Relaxed structures: Ag8Cu8Ti4SeS15

A second Se atom was put on S sites at different distances from the first, in Se-doped Ag2Cu2TiS4. All runs used one cell of 36 atoms, in which the atoms and the lattice relaxed.

Ag8Cu8Ti4SeS15 (Cm), relaxed in HSE06:
{"group": "Cm", "cell": {"a": 24.796, "b": 7.921, "c": 7.926, "beta": 108.64}, "sites": [["Ag", "2a", 0.1209, 0, 0.6194], ["Ag", "2a", 0.1213, 0.5, 0.1218], ["Ag", "2a", 0.1284, 0.5, 0.6258], ["Ag", "2a", 0.1286, 0, 0.1309], ["Ag", "2a", 0.3717, 0.5, 0.8715], ["Ag", "2a", 0.3752, 0, 0.4018], ["Ag", "2a", 0.3782, 0.5, 0.3774], ["Ag", "2a", 0.3789, 0, 0.8668], ["Cu", "4b", 0.0012, 0.2499, 0.751], ["Cu", "4b", 0.2481, 0.2554, 0.9956], ["Cu", "4b", 0.2488, 0.2516, 0.4987], ["Cu", "4b", 0.4997, 0.2496, 0.2485], ["S", "2a", 0.053, 0, 0.2932], ["S", "2a", 0.0533, 0.5, 0.3117], ["S", "2a", 0.0543, 0.5, 0.7934], ["S", "2a", 0.0544, 0, 0.8153], ["S", "2a", 0.301, 0, 0.5583], ["S", "2a", 0.303, 0.5, 0.0625], ["S", "2a", 0.3031, 0.5, 0.5429], ["S", "4b", 0.1956, 0.2401, 0.6947], ["S", "4b", 0.1959, 0.2608, 0.1954], ["S", "4b", 0.4469, 0.2601, 0.9451], ["S", "4b", 0.4477, 0.2412, 0.4487], ["Se", "2a", 0.307, 0, 0.0549], ["Ti", "2a", 0.0002, 0, 0.9994], ["Ti", "2a", 0.0008, 0.5, 0.5004], ["Ti", "2a", 0.2491, 0, 0.7478], ["Ti", "2a", 0.2497, 0.5, 0.2495]]}

Ag8Cu8Ti4SeS15 (Cm), relaxed in PBEsol:
{"group": "Cm", "cell": {"a": 24.333, "b": 7.731, "c": 7.734, "beta": 108.52}, "sites": [["Ag", "2a", 0.123, 0, 0.6245], ["Ag", "2a", 0.1235, 0.5, 0.123], ["Ag", "2a", 0.1262, 0.5, 0.63], ["Ag", "2a", 0.1264, 0, 0.1227], ["Ag", "2a", 0.3738, 0.5, 0.8748], ["Ag", "2a", 0.3762, 0.5, 0.3753], ["Ag", "2a", 0.3768, 0, 0.8963], ["Ag", "2a", 0.3778, 0, 0.3448], ["Cu", "4b", 0.0015, 0.25, 0.2516], ["Cu", "4b", 0.2481, 0.2523, 0.9977], ["Cu", "4b", 0.2486, 0.2553, 0.5009], ["Cu", "4b", 0.4995, 0.2496, 0.7508], ["S", "2a", 0.0535, 0, 0.8052], ["S", "2a", 0.0538, 0.5, 0.8037], ["S", "2a", 0.0553, 0.5, 0.3089], ["S", "2a", 0.0554, 0, 0.3015], ["S", "2a", 0.3004, 0, 0.0522], ["S", "2a", 0.3036, 0.5, 0.0553], ["S", "2a", 0.3043, 0.5, 0.552], ["S", "4b", 0.1948, 0.2477, 0.6945], ["S", "4b", 0.1952, 0.2532, 0.1966], ["S", "4b", 0.4461, 0.2524, 0.9482], ["S", "4b", 0.4469, 0.2491, 0.4456], ["Se", "2a", 0.309, 0, 0.5554], ["Ti", "2a", 0.0002, 0, 0.0012], ["Ti", "2a", 0.0009, 0.5, 0.5015], ["Ti", "2a", 0.249, 0, 0.7498], ["Ti", "2a", 0.2498, 0.5, 0.2501]]}

Ag8Cu8Ti4SeS15 (Cm), relaxed in r2SCAN:
{"group": "Cm", "cell": {"a": 24.732, "b": 7.832, "c": 7.832, "beta": 108.41}, "sites": [["Ag", "2a", 0.1223, 0.5, 0.1029], ["Ag", "2a", 0.1229, 0, 0.6242], ["Ag", "2a", 0.1232, 0.5, 0.6567], ["Ag", "2a", 0.1271, 0, 0.1268], ["Ag", "2a", 0.3726, 0.5, 0.8764], ["Ag", "2a", 0.3729, 0, 0.369], ["Ag", "2a", 0.3775, 0, 0.878], ["Ag", "2a", 0.3779, 0.5, 0.3764], ["Cu", "4b", 0.0004, 0.2504, 0.2489], ["Cu", "4b", 0.2513, 0.2449, 0.4992], ["Cu", "4b", 0.2519, 0.2477, 0.0024], ["Cu", "4b", 0.4986, 0.2501, 0.7481], ["S", "2a", 0.1967, 0, 0.4519], ["S", "2a", 0.1973, 0, 0.9431], ["S", "2a", 0.2003, 0.5, 0.9513], ["S", "2a", 0.4455, 0.5, 0.7018], ["S", "2a", 0.4456, 0, 0.6891], ["S", "2a", 0.447, 0, 0.1997], ["S", "2a", 0.4472, 0.5, 0.1926], ["S", "4b", 0.0523, 0.2537, 0.5531], ["S", "4b", 0.0531, 0.2449, 0.0507], ["S", "4b", 0.3041, 0.244, 0.8028], ["S", "4b", 0.3044, 0.255, 0.3048], ["Se", "2a", 0.1917, 0.5, 0.4427], ["Ti", "2a", 0.2502, 0, 0.7501], ["Ti", "2a", 0.251, 0.5, 0.2503], ["Ti", "2a", 0.4992, 0, 0.4983], ["Ti", "2a", 0.4998, 0.5, 0.9986]]}

Ag4Cu4Ti2SeS7 (C2), close pair, relaxed in HSE06:
{"group": "C2", "cell": {"a": 11.229, "b": 11.229, "c": 13.057, "beta": 115.46}, "sites": [["Ag", "4c", 0.1137, 0.2359, 0.7502], ["Ag", "4c", 0.1147, 0.0052, 0.2418], ["Ag", "4c", 0.1208, 0.7514, 0.7437], ["Ag", "4c", 0.1214, 0.5009, 0.2423], ["Cu", "2a", 0, 0.25, 0], ["Cu", "2a", 0, 0.7513, 0], ["Cu", "2b", 0, 0.5086, 0.5], ["Cu", "2b", 0, 0.999, 0.5], ["Cu", "4c", 0.2463, 0.7496, 0.5017], ["Cu", "4c", 0.2491, 0.5003, 0.997], ["S", "4c", 0.0763, 0.3692, 0.8936], ["S", "4c", 0.0767, 0.621, 0.3921], ["S", "4c", 0.0775, 0.8713, 0.8944], ["S", "4c", 0.0779, 0.1212, 0.3965], ["S", "4c", 0.1818, 0.6287, 0.1037], ["S", "4c", 0.1836, 0.8809, 0.6079], ["S", "4c", 0.1838, 0.1314, 0.1079], ["Se", "4c", 0.1834, 0.3771, 0.6147], ["Ti", "4c", 0.2497, 0.7504, 0.999], ["Ti", "4c", 0.2499, 0.501, 0.4987]]}

Ag4Cu4Ti2SeS7 (C2), close pair, relaxed in PBEsol:
{"group": "C2", "cell": {"a": 10.954, "b": 10.955, "c": 12.807, "beta": 115.28}, "sites": [["Ag", "4c", 0.113, 0.0089, 0.2459], ["Ag", "4c", 0.1137, 0.2317, 0.7553], ["Ag", "4c", 0.1228, 0.7523, 0.748], ["Ag", "4c", 0.1242, 0.5002, 0.2463], ["Cu", "2a", 0, 0.25, 0], ["Cu", "2a", 0, 0.7516, 0], ["Cu", "2b", 0, 0.5082, 0.5], ["Cu", "2b", 0, 0.9977, 0.5], ["Cu", "4c", 0.2445, 0.7497, 0.4992], ["Cu", "4c", 0.2487, 0.5004, 0.996], ["S", "4c", 0.0711, 0.624, 0.3895], ["S", "4c", 0.0716, 0.3727, 0.8916], ["S", "4c", 0.073, 0.8758, 0.8932], ["S", "4c", 0.0745, 0.1261, 0.3979], ["S", "4c", 0.1782, 0.6245, 0.1045], ["S", "4c", 0.1805, 0.8761, 0.6091], ["S", "4c", 0.1808, 0.128, 0.1098], ["Se", "4c", 0.1822, 0.3746, 0.6187], ["Ti", "4c", 0.2494, 0.5007, 0.4983], ["Ti", "4c", 0.2495, 0.7507, 0.9987]]}

Ag4Cu4Ti2SeS7 (C2), close pair, relaxed in r2SCAN:
{"group": "C2", "cell": {"a": 11.096, "b": 11.096, "c": 13.01, "beta": 115.14}, "sites": [["Ag", "4c", 0.1121, 0.0091, 0.244], ["Ag", "4c", 0.1124, 0.2312, 0.7535], ["Ag", "4c", 0.1214, 0.7519, 0.7461], ["Ag", "4c", 0.1237, 0.4999, 0.2446], ["Cu", "2a", 0, 0.2506, 0], ["Cu", "2a", 0, 0.752, 0], ["Cu", "2b", 0, 0.5075, 0.5], ["Cu", "2b", 0, 0.9976, 0.5], ["Cu", "4c", 0.2444, 0.7495, 0.4989], ["Cu", "4c", 0.2487, 0.5007, 0.9963], ["S", "4c", 0.0734, 0.6222, 0.3915], ["S", "4c", 0.074, 0.3718, 0.8933], ["S", "4c", 0.0753, 0.8746, 0.8947], ["S", "4c", 0.0766, 0.1247, 0.3992], ["S", "4c", 0.1787, 0.6264, 0.1032], ["S", "4c", 0.1809, 0.8772, 0.6072], ["S", "4c", 0.1812, 0.1296, 0.108], ["Se", "4c", 0.183, 0.3759, 0.6175], ["Ti", "4c", 0.2495, 0.5005, 0.4986], ["Ti", "4c", 0.2496, 0.751, 0.9989]]}

Ag4Cu4Ti2SeS7 (Cm), middle pair, relaxed in HSE06:
{"group": "Cm", "cell": {"a": 7.945, "b": 7.935, "c": 11.784, "beta": 90.05}, "sites": [["Ag", "2a", 0.0258, 0, 0.2494], ["Ag", "2a", 0.4885, 0, 0.2427], ["Ag", "2a", 0.499, 0, 0.7588], ["Ag", "2a", 0.4993, 0.5, 0.743], ["Cu", "4b", 0.2469, 0.2459, 0.5061], ["Cu", "4b", 0.2488, 0.2504, 0.9981], ["S", "2a", 0.2388, 0, 0.8923], ["S", "2a", 0.2572, 0, 0.3983], ["S", "2a", 0.2597, 0.5, 0.8919], ["S", "4b", 0.4982, 0.2389, 0.6098], ["S", "4b", 0.4996, 0.2593, 0.104], ["Se", "2a", 0.2475, 0.5, 0.3872], ["Ti", "2a", 0.4983, 0, 0.5024], ["Ti", "2a", 0.4989, 0.5, 0.998]]}

Ag4Cu4Ti2SeS7 (Cm), middle pair, relaxed in PBEsol:
{"group": "Cm", "cell": {"a": 7.75, "b": 7.744, "c": 11.578, "beta": 90.0}, "sites": [["Ag", "2a", 0.0008, 0.5, 0.7544], ["Ag", "2a", 0.0176, 0.5, 0.2464], ["Ag", "2a", 0.4688, 0.5, 0.2444], ["Ag", "2a", 0.4998, 0.5, 0.7474], ["Cu", "4b", 0.2512, 0.2496, 0.9982], ["Cu", "4b", 0.2524, 0.2533, 0.5064], ["S", "2a", 0.2478, 0, 0.8902], ["S", "2a", 0.2514, 0.5, 0.3986], ["S", "2a", 0.2532, 0.5, 0.891], ["S", "4b", 0.0005, 0.2486, 0.1055], ["S", "4b", 0.0017, 0.2535, 0.6116], ["Se", "2a", 0.2462, 0, 0.384], ["Ti", "2a", 0.0013, 0, 0.9979], ["Ti", "2a", 0.0014, 0.5, 0.5024]]}

Ag4Cu4Ti2SeS7 (Cm), middle pair, relaxed in r2SCAN:
{"group": "Cm", "cell": {"a": 7.847, "b": 7.846, "c": 11.774, "beta": 90.07}, "sites": [["Ag", "2a", 0.0333, 0, 0.754], ["Ag", "2a", 0.4827, 0, 0.7552], ["Ag", "2a", 0.4986, 0, 0.2437], ["Ag", "2a", 0.4997, 0.5, 0.2545], ["Cu", "4b", 0.2479, 0.2505, 0.0019], ["Cu", "4b", 0.2483, 0.2469, 0.4937], ["S", "2a", 0.2435, 0, 0.1074], ["S", "2a", 0.2516, 0, 0.5996], ["S", "2a", 0.2542, 0.5, 0.1082], ["S", "4b", 0.4985, 0.2543, 0.8961], ["S", "4b", 0.4991, 0.2437, 0.39], ["Se", "2a", 0.2516, 0.5, 0.6147], ["Ti", "2a", 0.498, 0.5, 0.002], ["Ti", "2a", 0.4991, 0, 0.4976]]}

Ag4Cu4Ti2SeS7 (Cm), far pair, relaxed in HSE06:
{"group": "Cm", "cell": {"a": 24.874, "b": 7.935, "c": 7.946, "beta": 108.62}, "sites": [["Ag", "2a", 0.1214, 0.5, 0.122], ["Ag", "2a", 0.1246, 0, 0.6484], ["Ag", "2a", 0.1281, 0.5, 0.6249], ["Ag", "2a", 0.129, 0, 0.1204], ["Ag", "2a", 0.371, 0.5, 0.8695], ["Ag", "2a", 0.375, 0, 0.4023], ["Ag", "2a", 0.3783, 0.5, 0.3797], ["Ag", "2a", 0.3787, 0, 0.864], ["Cu", "4b", 0.0001, 0.2514, 0.7497], ["Cu", "4b", 0.2486, 0.2512, 0.4972], ["Cu", "4b", 0.2493, 0.2555, 0.9966], ["Cu", "4b", 0.4977, 0.244, 0.2439], ["S", "2a", 0.0521, 0, 0.8111], ["S", "2a", 0.0528, 0.5, 0.3111], ["S", "2a", 0.0539, 0.5, 0.7925], ["S", "2a", 0.3008, 0, 0.5568], ["S", "2a", 0.3026, 0.5, 0.5422], ["S", "2a", 0.3039, 0.5, 0.0646], ["S", "4b", 0.1963, 0.2612, 0.194], ["S", "4b", 0.1968, 0.241, 0.6968], ["S", "4b", 0.446, 0.2603, 0.9431], ["S", "4b", 0.4471, 0.2401, 0.4476], ["Se", "2a", 0.0562, 0, 0.3043], ["Se", "2a", 0.3078, 0, 0.0543], ["Ti", "2a", 0.0005, 0.5, 0.4999], ["Ti", "2a", 0.2499, 0, 0.7481], ["Ti", "2a", 0.2499, 0.5, 0.2489], ["Ti", "2a", 0.4993, 0.5, 0.9971]]}

Ag4Cu4Ti2SeS7 (Cm), far pair, relaxed in PBEsol:
{"group": "Cm", "cell": {"a": 24.424, "b": 7.746, "c": 7.75, "beta": 108.48}, "sites": [["Ag", "2a", 0.1237, 0.5, 0.124], ["Ag", "2a", 0.1261, 0.5, 0.629], ["Ag", "2a", 0.1269, 0, 0.1409], ["Ag", "2a", 0.1271, 0, 0.5975], ["Ag", "2a", 0.3732, 0.5, 0.8756], ["Ag", "2a", 0.3763, 0.5, 0.372], ["Ag", "2a", 0.3766, 0, 0.9003], ["Ag", "2a", 0.3776, 0, 0.3434], ["Cu", "4b", 0.2476, 0.2521, 0.9985], ["Cu", "4b", 0.2501, 0.2553, 0.5025], ["Cu", "4b", 0.498, 0.244, 0.7517], ["Cu", "4b", 0.4997, 0.2479, 0.2495], ["S", "2a", 0.0518, 0, 0.3011], ["S", "2a", 0.0537, 0.5, 0.8034], ["S", "2a", 0.0546, 0.5, 0.308], ["S", "2a", 0.2998, 0, 0.0538], ["S", "2a", 0.3028, 0.5, 0.0544], ["S", "2a", 0.3053, 0.5, 0.5512], ["S", "4b", 0.1955, 0.2537, 0.1991], ["S", "4b", 0.196, 0.2489, 0.6944], ["S", "4b", 0.4451, 0.2526, 0.9473], ["S", "4b", 0.4464, 0.2478, 0.4463], ["Se", "2a", 0.0578, 0, 0.8033], ["Se", "2a", 0.31, 0, 0.5583], ["Ti", "2a", 0.0007, 0.5, 0.5015], ["Ti", "2a", 0.2499, 0, 0.7514], ["Ti", "2a", 0.25, 0.5, 0.2512], ["Ti", "2a", 0.4991, 0.5, 0.0009]]}

Ag4Cu4Ti2SeS7 (Cm), far pair, relaxed in r2SCAN:
{"group": "Cm", "cell": {"a": 24.818, "b": 7.846, "c": 7.847, "beta": 108.32}, "sites": [["Ag", "2a", 0.1227, 0.5, 0.1225], ["Ag", "2a", 0.1262, 0, 0.5954], ["Ag", "2a", 0.1269, 0.5, 0.6294], ["Ag", "2a", 0.1279, 0, 0.1423], ["Ag", "2a", 0.3722, 0.5, 0.8741], ["Ag", "2a", 0.3767, 0, 0.3418], ["Ag", "2a", 0.3772, 0.5, 0.3723], ["Ag", "2a", 0.3776, 0, 0.9013], ["Cu", "4b", 0.2476, 0.252, 0.9987], ["Cu", "4b", 0.2502, 0.2552, 0.5027], ["Cu", "4b", 0.4982, 0.2443, 0.7519], ["Cu", "4b", 0.4996, 0.248, 0.2496], ["S", "2a", 0.0509, 0, 0.2979], ["S", "2a", 0.0529, 0.5, 0.7996], ["S", "2a", 0.0536, 0.5, 0.3096], ["S", "2a", 0.2992, 0, 0.0504], ["S", "2a", 0.3021, 0.5, 0.0562], ["S", "2a", 0.3044, 0.5, 0.5476], ["S", "4b", 0.1963, 0.2565, 0.2001], ["S", "4b", 0.1968, 0.246, 0.6955], ["S", "4b", 0.446, 0.2554, 0.948], ["S", "4b", 0.4471, 0.2449, 0.4475], ["Se", "2a", 0.0573, 0, 0.8057], ["Se", "2a", 0.3092, 0, 0.5603], ["Ti", "2a", 0.0005, 0.5, 0.5015], ["Ti", "2a", 0.2499, 0, 0.7515], ["Ti", "2a", 0.25, 0.5, 0.2513], ["Ti", "2a", 0.4992, 0.5, 0.001]]}
